Relaxed structures from a DFT study of a free-standing (110) film of 2 cation layers cut from tetragonal (P42/nmc) ZrO2; indexed on a 3.6 × 3.6 × 5.2 Å cell, bare

They can include metastable forms, forms that only their symmetry keeps from distorting, and reference structures, such as a clean host or a free molecule. Many lattices were held, and may come from another functional. Learned potentials proposed many of the starting structures, and made any amorphous part.

A film (8 O and 4 Zr atoms), relaxed in r2SCAN+rVV10:
12
Lattice="5.0837 0 0 0 5.2038 0 0 0 18.3" pbc="T T F"
O 0.885 0.955 7
O 1.656 3.557 7
Zr 0.364 2.55 8.047
Zr 2.176 5.152 8.049
O 3.768 1.218 8.757
O 3.857 3.819 8.757
O 1.315 1.379 9.543
O 1.226 3.981 9.543
Zr 4.718 0.047 10.253
Zr 2.906 2.649 10.251
O 4.197 1.642 11.3
O 3.426 4.244 11.3

A film (8 O and 4 Zr atoms), relaxed in r2SCAN+rVV10:
12
Lattice="5.0837 0 0 0 5.2038 0 0 0 18.5" pbc="T T F"
O 4.167 1.429 6.999
O 1.625 4.031 6.999
Zr 2.937 0.155 7.875
Zr 0.395 2.757 7.875
O 1.503 1.292 8.712
O 4.045 3.894 8.712
O 3.794 0.996 9.788
O 1.252 3.598 9.788
Zr 2.36 2.132 10.625
Zr 4.902 4.734 10.625
O 1.128 0.86 11.501
O 3.67 3.462 11.501

A film (8 O and 4 Zr atoms), relaxed in r2SCAN+rVV10 with its symmetry held:
12
Lattice="5.0837 0 0 0 5.2038 0 0 0 18.6" pbc="T T F"
O 3.286 1.595 7.016
O 4.34 4.197 7.016
Zr 4.836 2.515 7.985
Zr 2.79 5.117 7.985
O 3.813 1.012 9.3
O 1.271 1.702 9.3
O 3.813 3.613 9.3
O 1.271 4.304 9.3
Zr 2.79 2.515 10.615
Zr 4.836 5.117 10.615
O 4.34 1.595 11.584
O 3.286 4.197 11.584

A film (8 O and 4 Zr atoms), relaxed in r2SCAN+rVV10:
12
Lattice="5.0837 0 0 0 5.2038 0 0 0 18.9" pbc="T T F"
O 3.486 4.634 6.981
O 2.48 2.104 7.45
Zr 4.216 3.122 7.889
Zr 2.416 0.383 8.38
O 0.752 4.368 8.538
O 4.208 1.4 9.316
O 3.412 3.958 9.583
O 1.784 0.989 10.362
Zr 0.12 4.975 10.52
Zr 3.403 2.235 11.011
O 0.054 3.255 11.451
O 4.135 0.724 11.919
